Relaxed structures: Im-3m Nb(100) on Fm-3m CaF2(111)

6 cells of Nb(100) on 5 of CaF2(111), with [010] along [1-21]; the film is strained by +0.9% and −2.9% in the plane and +1.4% along its normal. The learned potential PET-MAD placed the film on the substrate, for up to three pairs of terminations. DFT then relaxed up to 6 Å on each side of the interface, with the rest of the substrate held and the rest of the film rigid, and the same atoms of each slab alone.

The interface (Ca30F60Nb42), relaxed in r2SCAN+rVV10:
132
Lattice="0 6.6465 0 -9.5934 -3.3233 0 0 0 43.2" pbc="T T F"
F -9.589 -3.321 6.999
F -7.67 0.002 6.999
F -3.833 0.002 6.999
F -5.752 3.325 6.999
F -1.914 3.325 6.999
Ca -7.673 -2.217 7.808
Ca -9.591 1.106 7.808
Ca -5.754 1.106 7.808
Ca -1.917 1.106 7.808
Ca -3.835 4.429 7.808
F -9.589 -1.108 8.598
F -5.752 -1.108 8.598
F -7.67 2.216 8.598
F -3.833 2.216 8.598
F -1.914 5.539 8.598
F -7.674 -2.216 10.14
F -5.756 1.107 10.14
F -1.918 1.107 10.14
F -3.837 4.43 10.14
F 0 4.43 10.14
Ca -5.76 -1.108 10.924
Ca -7.678 2.215 10.924
Ca -3.841 2.215 10.924
Ca -0.004 2.215 10.924
Ca -1.922 5.538 10.924
F -7.675 -0.002 11.713
F -3.837 -0.002 11.713
F -5.756 3.322 11.713
F -1.919 3.322 11.713
F 0 6.645 11.713
F -5.756 -1.108 13.284
F -7.675 2.215 13.284
F -3.837 2.216 13.284
F 0 2.215 13.284
F -1.919 5.539 13.284
Ca -7.675 0 14.067
Ca -3.837 0 14.067
Ca 0 0 14.067
Ca -5.756 3.323 14.067
Ca -1.919 3.323 14.067
F -7.675 -2.216 14.851
F -5.756 1.108 14.851
F -1.919 1.108 14.851
F -3.837 4.431 14.851
F 0 4.431 14.851
F -7.675 0 16.417
F -3.837 0 16.417
F 0 0 16.417
F -5.756 3.323 16.417
F -1.919 3.323 16.417
Ca -7.675 -2.216 17.2
Ca -5.756 1.108 17.2
Ca -1.919 1.108 17.2
Ca -3.837 4.431 17.2
Ca 0 4.431 17.2
F -5.756 -1.108 17.984
F -7.675 2.215 17.984
F -3.837 2.216 17.984
F 0 2.215 17.984
F -1.919 5.539 17.984
F -7.682 -2.22 19.544
F -5.751 1.104 19.546
F -1.913 1.105 19.544
F -3.836 4.431 19.545
F -0.002 4.439 19.547
Ca -5.753 -1.11 20.317
Ca -7.685 2.215 20.324
Ca -3.834 2.213 20.321
Ca -0.002 2.216 20.335
Ca -1.91 5.539 20.331
F -7.673 -0.002 21.087
F -3.816 -0.007 21.113
F -0.003 0.012 21.145
F -5.77 3.31 21.095
F -1.922 3.328 21.096
F -5.755 -1.101 22.628
F -3.824 2.227 22.644
F -7.706 2.178 22.672
F -0.009 2.277 22.679
F -1.888 5.501 22.698
Ca -7.65 -0.018 23.426
Ca -3.81 -0.014 23.447
Ca -5.785 3.307 23.419
Ca -9.59 3.307 23.515
Ca -1.942 3.311 23.451
F -7.689 -2.2 24.117
F -5.692 1.127 24.155
F -1.902 1.121 24.165
F -3.926 4.456 24.188
F -9.562 1.153 24.419
Nb -7.68 -2.088 26.385
Nb -5.165 1.276 26.379
Nb -1.817 1.258 26.417
Nb -4.585 4.527 26.362
Nb -8.196 1.269 26.466
Nb -1.453 4.544 26.563
Nb -3.249 -0.39 27.924
Nb -9.592 2.971 27.94
Nb -9.577 -0.466 27.971
Nb -6.377 -0.41 27.989
Nb -6.389 2.931 28.012
Nb -3.225 2.902 27.964
Nb -7.987 -2.061 29.629
Nb -1.607 1.262 29.602
Nb -8.018 1.265 29.686
Nb -4.806 1.264 29.676
Nb -4.758 4.587 29.678
Nb -1.588 4.593 29.665
Nb -9.583 -0.392 31.316
Nb -6.385 -0.392 31.316
Nb -3.187 -0.392 31.316
Nb -9.583 2.931 31.316
Nb -6.385 2.931 31.316
Nb -3.187 2.931 31.316
Nb -7.984 -2.054 32.995
Nb -7.984 1.269 32.995
Nb -4.787 1.269 32.995
Nb -1.589 1.269 32.995
Nb -4.787 4.593 32.995
Nb -1.589 4.593 32.995
Nb -9.585 -0.395 34.666
Nb -6.387 -0.395 34.666
Nb -3.189 -0.395 34.666
Nb -9.585 2.928 34.666
Nb -6.387 2.928 34.666
Nb -3.189 2.928 34.666
Nb -7.987 -2.061 36.168
Nb -7.987 1.262 36.168
Nb -4.789 1.262 36.168
Nb -1.591 1.262 36.168
Nb -4.789 4.586 36.168
Nb -1.591 4.586 36.168

The strained slab of Im-3m Nb(100) alone (Nb42), relaxed in r2SCAN+rVV10:
42
Lattice="0 6.6465 0 -9.5934 -3.3233 0 0 0 23.04" pbc="T T F"
Nb -7.931 -1.986 6.684
Nb -7.931 1.337 6.684
Nb -4.734 1.337 6.684
Nb -1.536 1.337 6.684
Nb -4.734 4.661 6.684
Nb -1.536 4.661 6.684
Nb -9.531 -0.322 8.174
Nb -6.333 -0.322 8.174
Nb -3.135 -0.322 8.174
Nb -9.531 3.001 8.174
Nb -6.333 3.001 8.174
Nb -3.135 3.001 8.174
Nb -7.931 -1.983 9.831
Nb -7.931 1.341 9.831
Nb -4.734 1.341 9.831
Nb -1.536 1.341 9.831
Nb -4.734 4.664 9.831
Nb -1.536 4.664 9.831
Nb -9.529 -0.32 11.518
Nb -6.331 -0.32 11.518
Nb -3.134 -0.32 11.518
Nb -9.529 3.003 11.518
Nb -6.331 3.003 11.518
Nb -3.134 3.003 11.518
Nb -7.931 -1.982 13.197
Nb -7.931 1.342 13.197
Nb -4.733 1.342 13.197
Nb -1.535 1.342 13.197
Nb -4.733 4.665 13.197
Nb -1.535 4.665 13.197
Nb -9.531 -0.323 14.868
Nb -6.333 -0.323 14.868
Nb -3.135 -0.323 14.868
Nb -9.531 3.001 14.868
Nb -6.333 3.001 14.868
Nb -3.135 3.001 14.868
Nb -7.933 -1.989 16.37
Nb -7.933 1.335 16.37
Nb -4.736 1.335 16.37
Nb -1.538 1.335 16.37
Nb -4.736 4.658 16.37
Nb -1.538 4.658 16.37
